Relaxed structures from a DFT study of an O vacancy near the interface of amorphous Al2O3 on amorphous InGaZnO4

They can include metastable forms and reference structures, such as a clean host or a free molecule. Learned potentials proposed many of the starting structures, and made any amorphous part.

A periodic cell (Al52Ga20In20O157Zn20), relaxed in r2SCAN:
269
Lattice="11 0 0 0 11 0 0 0 25.6374" pbc="T T T"
O 0.263 9.884 0.25
Ga 8.431 4.039 0.307
O 7.7 9.432 0.292
In 2.643 3.896 0.51
Zn 3.533 0.501 0.671
O 5.742 7.217 0.707
Zn 7.247 0.248 0.904
Ga 5.676 5.295 1.084
In 3.625 7.553 1.059
O 1.455 7.731 1.134
O 5.76 3.205 1.151
In 0.139 6.101 1.17
O 3.832 5.409 1.299
O 9.07 5.607 1.3
In 9.436 8.853 1.281
O 9.043 2.888 1.599
Zn 10.97 2.867 1.576
O 3.319 9.814 1.63
O 0.31 0.963 1.709
O 3.041 2.143 1.667
Zn 1.433 9.676 1.839
O 0.991 4.378 2.167
O 5.804 0.276 2.38
O 8.672 10.749 2.446
Ga 5.73 2.114 2.558
O 6.334 5.497 2.879
Ga 10.306 0.316 3.083
Zn 8.354 5.675 3.103
O 4.232 7.686 3.101
Ga 2.792 2.002 3.469
Zn 8.807 2.832 3.512
O 0.825 6.667 3.533
O 0.373 9.794 3.498
In 4.225 9.878 3.524
O 7.085 2.13 3.827
Ga 10.515 8.034 3.767
O 4.535 2.699 3.888
Zn 4.889 4.701 3.98
Ga 1.263 4.845 3.967
Zn 2.673 7.145 4.129
O 2.875 0.356 4.235
In 7.295 10.94 4.152
O 9.352 4.462 4.349
In 5.958 7.297 4.285
O 1.603 2.999 4.412
O 10.059 1.478 4.491
O 3.109 5.245 4.542
O 5.978 9.363 4.491
O 7.912 6.839 4.859
O 2.857 8.784 5.1
Zn 1.519 10.158 5.057
Ga 5.67 2.443 5.491
O 6.113 4.254 5.542
O 8.712 10.084 5.468
O 10.553 8.093 5.599
Zn 0.04 2.986 5.667
O 6.532 0.907 5.944
O 0.797 4.941 5.882
In 8.226 4.959 6.001
O 5.049 6.827 6.139
In 2.729 4.061 6.376
In 9.721 0.554 6.499
In 8.618 8.236 6.521
O 4.095 2.347 6.576
Zn 0.218 6.593 6.652
O 0.763 10.747 6.747
In 3.808 8.274 6.896
O 9.657 2.635 7.04
Zn 2.7 0.942 7.058
O 1.435 2.541 7.178
O 4.084 10.381 7.273
Zn 5.596 5.387 7.382
O 9.328 6.327 7.35
O 1.657 7.706 7.592
In 6.312 10.811 7.655
O 7.378 4.424 7.825
O 7.006 8.798 7.757
O 3.937 4.515 8.025
Ga 0.774 9.329 7.953
O 8.388 0.406 8.157
In 8.042 2.549 8.541
Ga 4.361 2.716 8.543
O 6.026 1.873 8.643
O 10.075 9.055 8.641
In 0.208 3.054 8.812
Zn 8.5 5.526 9.029
O 4.142 8.308 9.005
O 3.287 1.162 9.084
Ga 3.829 10.207 9.184
O 5.894 6.108 9.265
O 1.923 9.767 9.378
O 10.91 1.115 9.538
Zn 2.222 7.57 9.557
In 6.267 8.142 9.623
O 9.407 3.822 9.653
O 5.655 10.37 9.776
O 1.66 3.905 10.016
In 9.322 10.925 10.011
Zn 1.623 0.545 10.104
O 8.287 7.074 10.224
Ga 9.958 7.905 10.152
Ga 4.669 5.282 10.343
O 4.506 3.418 10.371
O 0.458 6.917 10.375
Zn 6.069 1.252 10.539
O 8.029 1.514 10.591
O 3.184 6.41 10.761
Ga 2.855 3.022 11.197
O 9.739 9.369 11.323
In 1.176 5.329 11.61
O 2.176 1.405 11.692
In 9.177 2.844 11.735
O 3.394 9.352 11.813
O 5.428 5.92 12.011
Zn 7.52 6.284 11.969
Ga 4.224 7.506 11.965
O 5.903 8.477 11.952
O 5.213 1.209 12.233
O 10.953 3.66 12.272
O 8.123 4.543 12.4
Zn 5.003 10.315 12.391
O 2.826 4.248 12.541
O 10.111 1.046 12.749
Ga 0.931 1.265 13.025
Ga 9.803 8.95 13.13
O 8.315 7.747 13.227
Ga 2.297 9.111 13.305
Zn 4.352 4.895 13.434
O 0.555 8.278 13.416
O 3.268 7.351 13.504
O 0.568 5.617 13.648
Ga 5.935 2.032 13.672
O 7.79 2.18 13.747
Ga 6.701 8.434 13.763
O 1.551 10.753 13.882
O 5.876 3.837 14.014
Al 0.07 3.987 14.065
Al 7.757 4.059 14.056
O 6.266 10.19 14.057
O 0.994 2.497 14.34
O 9.515 9.935 14.636
Al 0.663 6.99 14.654
In 9.322 1.07 14.782
O 9.443 3.783 14.848
O 7.487 5.582 15.038
O 3.148 9.245 15.089
O 5.754 7.61 15.221
O 4.146 5.702 15.345
Al 3.668 7.517 15.318
O 5.33 1.449 15.365
O 10.239 7.246 15.641
Al 1.978 10.455 15.612
O 1.999 6.783 15.741
Al 6.201 10.931 15.66
O 3.094 3.407 15.828
Al 5.848 5.696 15.825
Al 8.67 6.496 16.046
Al 1.433 2.52 16.082
O 0.686 4.266 16.076
Al 2.47 5.055 16.084
Al 9.866 8.983 16.123
O 7.836 0.325 16.219
O 2.282 0.998 16.307
Al 4.622 2.767 16.402
O 8.206 8.244 16.364
O 0.527 9.672 16.356
O 10.556 1.87 16.486
Al 9.841 3.575 16.672
O 5.77 4.105 16.77
O 5.562 9.756 16.798
Al 6.536 8.22 16.934
O 8.95 5.148 17.194
O 8.093 2.813 17.258
O 3.99 7.673 17.299
O 6.663 6.393 17.372
Al 7.301 4.333 17.627
O 2.782 10.178 17.724
Al 7.918 1.154 17.776
O 4.332 1.945 17.926
O 2.542 5.213 17.858
Al 4.234 9.315 17.863
Al 2.675 1.058 18.143
O 1.571 2.58 18.06
Al 1.043 9.592 18.061
Al 2.765 6.876 18.336
O 10.345 3.514 18.501
O 1.402 7.951 18.543
O 10.2 9.095 18.483
Al 10.91 1.786 18.63
O 6.51 0.536 18.662
Al 1.184 4.298 18.655
O 6.764 8.505 18.72
O 0.898 0.202 18.825
O 9.343 0.807 18.754
O 0.148 5.74 18.915
Al 7.234 6.79 19.148
Al 9.479 5.044 19.229
Al 10.727 7.441 19.248
O 7.487 4.763 19.336
O 8.975 6.844 19.323
Al 5.149 1.527 19.471
Al 9.512 10.286 19.63
O 4.593 9.364 19.655
Al 6.418 9.979 19.803
O 3.393 0.9 19.896
O 3.492 6.737 19.949
O 0.477 1.912 20.439
O 6.019 2.838 20.444
O 1.911 4.226 20.357
O 5.991 6.412 20.375
O 8.035 10.152 20.511
Al 1.003 0.197 20.71
Al 6.194 4.656 20.815
Al 4.87 7.772 20.751
O 5.639 0.384 20.916
O 2.112 9.762 20.851
O 9.766 4.695 20.953
O 0.155 7.505 20.968
Al 3.789 10.486 20.96
Al 2.977 5.467 21.066
O 10.485 10.345 21.055
Al 1.308 2.99 21.495
O 6.219 8.8 21.484
O 4.412 4.575 21.657
Al 6.619 1.732 21.785
Al 0.062 5.808 21.776
Al 1.7 8.168 21.772
O 3.648 8.219 22.024
O 1.837 6.27 22.146
Al 7.644 9.575 22.133
O 8.277 2.328 22.342
O 7.213 4.846 22.346
O 1.027 0.466 22.522
O 2.712 2.457 22.526
Al 8.926 4.202 22.471
O 0.407 3.954 22.636
Al 10.645 10.217 22.847
O 3.905 10.921 22.767
Al 4.178 3.361 22.934
O 9.812 6.02 23.021
O 9.108 9.06 22.973
O 7.111 0.086 23.081
O 5.635 2.356 23.139
Al 2.491 0.839 23.321
O 0.805 8.855 23.267
O 5.066 6.427 23.66
Al 4.2 7.909 23.651
Al 8.449 1.312 23.821
Al 6.634 5.778 23.751
Al 9.334 7.48 23.793
Al 5.385 10.823 23.771
O 9.971 0.446 24.142
O 7.631 7.186 24.222
O 9.326 3.815 24.301
Al 0.122 3.907 24.337
O 5.436 9.116 24.259
O 4.12 3.465 24.695
O 2.87 8.086 24.762
O 2.12 0.499 24.967
Al 1.068 8.419 25.016
Al 5.722 2.515 25.071
O 5.135 0.776 25.23
O 7.493 1.815 25.223
O 6.798 4.715 25.212
O 1.088 5.08 25.213
O 10.356 7.601 25.241
O 0.537 2.515 25.307
Al 6.626 8.238 25.254
Al 0.39 0.693 25.473

A periodic cell (Al52Ga20In20O157Zn20, charge +2), relaxed in HSE06:
269
Lattice="11 0 0 0 11 0 0 0 25.6374" pbc="T T T"
O 7.523 9.589 0.097
O 0.555 10.023 0.166
In 9.484 9.858 0.409
Zn 6.769 0.287 0.506
In 2.617 3.961 0.484
Zn 3.494 0.595 0.617
Ga 8.462 4.318 0.559
O 5.743 7.32 0.758
O 5.635 3.28 1.123
Ga 5.642 5.383 1.12
In 3.624 7.596 1.063
O 3.793 5.495 1.226
In 0.155 6.229 1.194
O 1.453 7.793 1.18
O 9.165 5.795 1.54
O 3.369 9.837 1.465
O 3.022 2.204 1.657
Zn 0.022 2.922 1.717
O 9.104 3.035 1.674
O 0.418 0.997 1.819
Zn 1.51 9.664 1.896
O 5.807 0.364 2.201
O 1.038 4.5 2.191
O 8.956 10.487 2.409
Ga 5.828 2.174 2.515
O 6.234 5.522 2.919
O 4.289 7.842 3.106
Ga 10.451 0.199 3.169
In 4.535 9.972 3.178
Ga 2.848 2.008 3.447
Zn 9.201 5.932 3.496
Zn 8.845 2.811 3.557
O 0.211 6.586 3.6
O 0.566 9.741 3.622
O 7.181 1.992 3.748
O 4.611 2.621 3.891
O 3.117 0.275 4.038
Zn 4.998 4.588 4.037
Ga 1.285 4.881 3.982
In 6.214 7.3 4.075
O 6.241 9.332 4.149
In 7.541 10.905 4.107
O 1.607 2.95 4.41
O 10.05 1.376 4.511
O 3.133 5.096 4.467
Zn 3.387 6.952 4.497
O 9.489 4.289 4.58
Ga 0.529 8.107 4.561
O 8.058 6.766 4.95
Zn 1.946 10.33 5.139
O 2.308 8.375 5.186
Ga 5.584 2.285 5.55
O 8.804 10.015 5.538
O 6.135 4.09 5.611
Zn 10.947 3.055 5.663
O 6.464 0.738 5.851
O 0.888 4.993 5.874
O 4.936 6.861 5.921
In 8.216 4.828 6.104
O 10.737 8.183 6.187
In 2.687 3.92 6.34
In 9.792 0.524 6.551
O 3.999 2.194 6.576
In 8.661 8.181 6.636
O 0.867 10.713 6.729
O 9.575 2.596 7.041
Zn 0.244 6.396 7.021
In 3.717 8.116 7.055
Zn 2.51 0.931 7.245
O 1.31 2.558 7.202
O 3.966 10.211 7.178
Zn 5.563 5.325 7.372
O 9.331 6.211 7.428
In 6.358 10.735 7.622
O 6.986 8.708 7.743
O 1.727 7.526 7.789
Ga 0.713 9.155 7.828
O 3.922 4.426 7.904
O 7.335 4.393 7.905
O 8.396 0.353 8.154
Ga 4.368 2.671 8.534
O 6.025 1.826 8.59
In 8.033 2.497 8.574
O 10.068 9.023 8.719
In 0.181 3.017 8.906
O 3.292 1.095 9.084
Zn 8.473 5.471 9.117
O 4.169 8.294 9.088
Ga 3.827 10.17 9.117
O 5.797 6.11 9.211
O 1.897 9.709 9.295
O 10.929 1.045 9.498
O 9.38 3.763 9.686
In 6.265 8.113 9.653
O 5.671 10.347 9.673
Zn 2.161 7.662 9.754
O 1.634 3.917 10.025
In 9.338 10.89 10.016
Zn 1.606 0.41 10.155
Ga 9.917 7.902 10.244
O 4.462 3.426 10.315
O 8.241 7.059 10.254
Ga 4.648 5.288 10.377
Zn 6.094 1.156 10.519
O 0.4 6.903 10.472
O 8.045 1.471 10.592
O 3.169 6.411 10.81
Ga 2.834 3.018 11.177
O 9.695 9.374 11.385
O 2.119 1.416 11.658
In 1.17 5.315 11.652
In 9.137 2.814 11.8
O 3.359 9.34 11.822
O 5.427 5.918 12.01
Zn 7.513 6.28 12.034
Ga 4.219 7.505 11.994
O 5.881 8.482 11.961
O 5.234 1.193 12.214
O 10.909 3.684 12.285
O 8.102 4.528 12.418
O 2.837 4.231 12.519
Zn 4.941 10.316 12.461
O 10.112 1.063 12.795
Ga 0.931 1.288 13.045
Ga 9.789 8.955 13.202
O 8.297 7.754 13.263
Ga 2.278 9.096 13.322
O 0.544 8.28 13.444
Zn 4.34 4.879 13.453
O 3.256 7.349 13.523
Ga 5.934 2.025 13.665
O 0.603 5.615 13.69
O 7.793 2.181 13.75
Ga 6.687 8.448 13.783
O 1.585 10.774 13.857
O 5.868 3.823 14.017
Al 0.049 4.001 14.07
Al 7.739 4.055 14.078
O 6.238 10.195 14.067
O 0.995 2.532 14.346
Al 0.668 7 14.689
O 9.511 9.939 14.707
In 9.31 1.059 14.804
O 9.435 3.811 14.86
O 7.471 5.577 15.055
O 3.178 9.263 15.069
O 5.743 7.607 15.228
O 4.137 5.708 15.347
Al 3.672 7.528 15.325
O 5.309 1.455 15.355
Al 2.019 10.489 15.574
O 10.244 7.257 15.67
Al 6.181 10.943 15.664
O 3.094 3.425 15.835
Al 5.832 5.704 15.837
O 2.004 6.802 15.782
Al 8.669 6.51 16.022
Al 1.436 2.546 16.082
O 0.683 4.282 16.12
Al 2.474 5.067 16.095
O 7.804 0.375 16.205
Al 9.88 8.986 16.215
O 2.298 1.028 16.288
O 8.187 8.231 16.349
O 0.588 9.671 16.288
Al 4.622 2.78 16.401
O 10.55 1.893 16.489
Al 9.833 3.6 16.668
O 5.766 4.114 16.772
O 5.578 9.755 16.8
Al 6.532 8.21 16.931
O 8.953 5.184 17.202
O 8.092 2.861 17.255
O 3.984 7.686 17.292
O 6.642 6.383 17.392
Al 7.293 4.379 17.619
O 2.821 10.215 17.702
Al 7.888 1.204 17.751
O 4.351 1.978 17.942
O 2.538 5.222 17.871
Al 4.247 9.32 17.85
O 1.563 2.593 18.044
Al 1.094 9.63 17.969
Al 2.692 1.098 18.115
Al 2.731 6.901 18.294
O 10.132 9.102 18.263
O 10.344 3.543 18.502
O 1.385 8.008 18.525
Al 10.896 1.793 18.553
Al 1.144 4.313 18.601
O 0.9 0.214 18.738
O 6.512 0.556 18.655
O 9.329 0.82 18.683
O 6.745 8.501 18.721
O 0.145 5.795 18.872
Al 9.476 5.096 19.168
Al 7.222 6.793 19.154
Al 10.71 7.492 19.153
O 7.514 4.784 19.341
O 8.97 6.896 19.315
Al 5.183 1.558 19.486
Al 9.453 10.27 19.47
O 4.574 9.354 19.641
Al 6.401 9.988 19.789
O 3.33 0.947 19.878
O 3.438 6.757 19.925
O 1.802 4.209 20.34
O 0.413 1.866 20.404
O 5.981 6.383 20.384
O 6.115 2.806 20.513
O 8.042 10.185 20.477
Al 1.016 0.188 20.586
Al 4.878 7.763 20.718
Al 6.246 4.633 20.846
O 2.142 9.766 20.848
O 10.546 10.208 20.793
O 5.569 0.373 20.87
O 9.812 4.812 20.915
O 0.148 7.617 20.895
Al 3.799 10.546 20.884
Al 2.941 5.418 20.971
O 6.233 8.795 21.439
Al 1.131 3.011 21.463
O 4.369 4.557 21.608
Al 10.989 5.995 21.66
Al 1.815 8.098 21.668
Al 6.675 1.682 21.918
O 1.763 6.202 22.045
O 3.655 8.099 22.02
Al 7.609 9.653 22.106
Al 9.07 4.17 22.419
O 7.314 4.856 22.371
O 0.841 0.344 22.515
O 8.356 2.381 22.508
O 2.559 2.478 22.472
Al 10.763 9.89 22.487
O 0.057 3.67 22.704
O 3.792 10.932 22.691
Al 4.084 3.344 22.868
O 9.155 9.147 22.942
O 6.928 0.078 22.97
O 5.573 2.415 23.117
O 9.901 6.04 23.083
Al 2.361 0.836 23.199
O 0.866 8.694 23.19
Al 4.188 7.823 23.647
Al 5.279 10.786 23.648
O 5.14 6.403 23.735
Al 6.72 5.782 23.77
Al 9.36 7.528 23.795
Al 8.722 1.971 24.228
O 7.658 7.262 24.172
O 5.338 9.101 24.209
Al 0.111 4.005 24.404
O 9.309 3.757 24.535
O 4.035 3.509 24.632
O 2.861 8.003 24.757
O 2.162 0.727 24.881
O 9.856 0.741 24.853
Al 5.602 2.568 25.015
Al 1.125 8.436 24.987
O 5.068 0.778 25.117
O 7.322 1.965 25.247
O 1.027 5.258 25.186
Al 6.561 8.246 25.182
O 10.3 7.888 25.25
O 6.907 4.914 25.359
O 0.7 2.729 25.467
Al 0.548 0.901 25.583

A periodic cell (Al52Ga20In20O157Zn20, charge +2), relaxed in HSE06:
269
Lattice="11 0 0 0 11 0 0 0 25.6374" pbc="T T T"
O 7.498 9.587 0.097
O 0.546 10.001 0.114
Ga 8.441 4.219 0.441
In 9.473 9.825 0.363
Zn 6.783 0.302 0.511
In 2.6 3.969 0.486
Zn 3.49 0.6 0.619
O 5.73 7.288 0.75
O 5.655 3.281 1.131
Ga 5.657 5.364 1.103
In 3.599 7.564 1.064
O 1.42 7.771 1.155
O 3.812 5.466 1.28
In 0.113 6.199 1.335
O 9.084 5.738 1.426
O 3.357 9.825 1.456
O 9.098 2.993 1.607
O 3.019 2.212 1.659
Zn 0.013 2.894 1.651
O 0.403 0.971 1.753
Zn 1.487 9.646 1.847
O 5.814 0.349 2.217
O 1.031 4.424 2.208
O 8.934 10.473 2.363
Ga 5.838 2.168 2.52
O 6.34 5.536 2.918
Ga 10.438 0.174 3.105
O 4.26 7.818 3.117
In 4.478 9.979 3.181
Zn 8.457 5.687 3.257
Ga 2.848 2.038 3.452
Zn 8.909 2.771 3.518
O 0.516 6.604 3.565
O 0.562 9.736 3.591
O 7.223 1.99 3.704
O 4.624 2.63 3.889
O 3.09 0.302 4.034
Zn 5.018 4.605 4.038
Ga 1.284 4.879 3.989
In 7.489 10.904 4.042
In 6.095 7.35 4.196
O 6.14 9.379 4.226
O 10.108 1.372 4.447
O 9.384 4.384 4.417
O 1.628 2.95 4.47
O 3.152 5.084 4.492
Zn 3.273 6.954 4.483
Ga 0.551 8.113 4.551
O 7.931 6.758 4.955
Zn 1.883 10.393 5.121
O 2.327 8.45 5.22
O 8.762 10.009 5.462
Ga 5.552 2.3 5.575
O 6.125 4.093 5.611
Zn 10.973 3.056 5.704
O 6.477 0.779 5.839
O 0.854 4.971 5.888
O 4.868 6.864 5.952
In 8.273 4.732 6.106
O 10.714 8.2 6.156
In 9.721 0.551 6.442
In 2.675 3.933 6.368
In 8.62 8.149 6.537
O 3.965 2.199 6.595
O 0.825 10.754 6.726
O 9.39 2.662 6.812
Zn 0.226 6.415 7
In 3.679 8.169 7.043
O 3.987 10.255 7.19
Zn 2.469 0.955 7.287
O 1.255 2.591 7.276
Zn 5.569 5.341 7.364
O 9.319 6.211 7.387
In 6.359 10.746 7.591
O 7.006 8.729 7.721
O 1.694 7.555 7.787
Ga 0.693 9.188 7.821
O 3.933 4.43 7.921
O 7.322 4.408 7.91
O 8.434 0.384 8.111
In 8.047 2.507 8.533
O 6.036 1.827 8.579
Ga 4.382 2.683 8.553
O 10.082 9.051 8.753
O 3.296 1.122 9.114
In 0.263 3.053 9.059
Zn 8.472 5.494 9.086
O 4.159 8.317 9.081
Ga 3.842 10.198 9.113
O 5.804 6.138 9.206
O 1.903 9.743 9.281
O 10.958 1.087 9.603
O 9.399 3.76 9.627
In 6.271 8.135 9.633
Zn 2.176 7.691 9.745
O 5.693 10.353 9.659
In 9.369 10.873 9.967
O 1.754 3.957 10.066
Zn 1.635 0.4 10.224
O 8.264 7.061 10.249
O 4.522 3.436 10.336
Ga 9.937 7.908 10.264
Ga 4.674 5.303 10.378
Zn 6.121 1.153 10.51
O 0.432 6.921 10.491
O 8.07 1.453 10.565
O 3.189 6.431 10.812
Ga 2.913 3.015 11.229
O 9.714 9.387 11.397
O 2.156 1.433 11.712
In 1.261 5.362 11.669
In 9.129 2.78 11.79
O 3.35 9.357 11.84
O 5.453 5.937 12.009
Zn 7.534 6.273 12.025
Ga 4.235 7.525 11.998
O 5.883 8.506 11.955
O 5.257 1.202 12.207
O 10.91 3.71 12.175
O 8.132 4.518 12.416
Zn 4.945 10.327 12.468
O 2.883 4.245 12.552
O 10.148 1.113 12.848
Ga 0.97 1.303 13.106
O 8.299 7.75 13.25
Ga 9.798 8.941 13.207
Ga 2.278 9.095 13.344
Zn 4.383 4.909 13.469
O 3.272 7.342 13.524
O 0.553 8.257 13.457
Ga 5.954 2.025 13.668
O 0.625 5.583 13.713
O 7.815 2.182 13.764
Ga 6.694 8.449 13.781
Al 10.992 3.984 13.931
O 1.576 10.771 13.899
O 5.893 3.822 14.006
Al 7.755 4.06 14.08
O 6.243 10.197 14.067
O 1.011 2.621 14.355
Al 0.669 6.977 14.706
O 9.518 9.918 14.711
In 9.315 1.035 14.83
O 9.47 3.848 14.857
O 7.475 5.578 15.052
O 3.178 9.253 15.077
O 5.749 7.613 15.226
Al 3.685 7.523 15.331
O 5.317 1.454 15.351
O 4.157 5.707 15.358
Al 2.023 10.468 15.622
O 10.241 7.232 15.675
Al 6.181 10.938 15.667
O 2.016 6.786 15.782
O 3.095 3.422 15.851
Al 5.848 5.703 15.854
Al 8.666 6.491 16.046
Al 1.425 2.551 16.11
Al 2.51 5.068 16.128
O 7.806 0.343 16.215
Al 9.88 8.962 16.224
O 2.291 1.03 16.287
O 0.581 9.648 16.31
Al 4.623 2.769 16.406
O 0.717 4.276 16.377
O 8.192 8.22 16.356
O 10.551 1.883 16.458
Al 9.848 3.586 16.684
O 5.771 4.103 16.771
O 5.573 9.754 16.802
Al 6.536 8.213 16.938
O 8.089 2.822 17.237
O 8.932 5.151 17.208
O 3.989 7.688 17.296
O 6.642 6.389 17.391
Al 7.295 4.333 17.627
O 2.801 10.198 17.682
Al 7.896 1.174 17.762
O 4.351 1.953 17.936
O 2.606 5.229 17.896
Al 4.243 9.323 17.853
Al 1.071 9.599 17.999
Al 2.688 1.079 18.122
O 1.557 2.544 18.086
Al 2.75 6.905 18.317
O 10.135 9.065 18.288
O 10.305 3.493 18.529
Al 1.12 4.32 18.466
Al 10.901 1.777 18.62
O 1.388 7.985 18.557
O 6.514 0.536 18.661
O 9.339 0.788 18.692
O 6.759 8.5 18.724
O 0.889 0.181 18.775
O 0.109 5.766 18.805
Al 9.467 5.062 19.19
Al 7.218 6.781 19.154
Al 10.71 7.438 19.193
O 7.486 4.758 19.34
O 8.958 6.864 19.338
Al 5.172 1.53 19.484
Al 9.458 10.236 19.488
O 4.578 9.346 19.64
Al 6.407 9.976 19.796
O 3.351 0.91 19.87
O 3.44 6.773 19.949
O 1.788 4.238 20.283
O 5.968 6.378 20.374
O 0.416 1.835 20.456
O 6.089 2.788 20.496
O 8.045 10.182 20.493
Al 1.002 0.147 20.62
Al 4.878 7.759 20.729
Al 6.204 4.617 20.817
O 10.546 10.143 20.819
O 5.578 0.357 20.882
O 9.776 4.765 20.932
O 0.175 7.476 20.925
O 2.135 9.742 20.861
Al 3.796 10.511 20.899
Al 2.945 5.405 20.952
Al 1.198 3.026 21.419
O 6.237 8.784 21.445
O 4.369 4.534 21.583
Al 0.059 5.826 21.749
Al 1.809 8.045 21.674
Al 6.652 1.665 21.893
O 3.661 8.136 22.021
O 1.838 6.176 22.101
Al 7.607 9.644 22.117
O 2.594 2.437 22.433
Al 8.965 4.205 22.416
O 7.249 4.857 22.354
O 0.837 0.304 22.547
O 8.334 2.375 22.453
Al 10.758 9.853 22.522
O 0.273 3.885 22.654
O 3.803 10.918 22.7
Al 4.085 3.335 22.861
O 6.937 0.074 22.989
O 9.14 9.121 22.957
O 5.573 2.408 23.115
O 9.86 5.991 23.106
Al 2.369 0.817 23.194
O 0.849 8.637 23.193
Al 4.163 7.83 23.647
Al 6.665 5.788 23.746
O 5.087 6.395 23.726
Al 5.282 10.785 23.666
Al 9.332 7.492 23.796
Al 8.707 1.919 24.153
O 7.619 7.25 24.163
O 5.319 9.098 24.224
O 9.32 3.713 24.411
Al 0.128 4.054 24.372
O 4.028 3.512 24.63
O 9.843 0.702 24.785
O 2.846 7.982 24.766
O 2.175 0.73 24.877
Al 5.609 2.586 25.006
Al 1.094 8.37 24.988
O 5.082 0.79 25.133
O 7.343 1.989 25.23
Al 6.542 8.242 25.187
O 6.867 4.859 25.293
O 0.986 5.276 25.265
O 10.255 7.873 25.253
O 0.678 2.719 25.393
Al 0.535 0.881 25.523
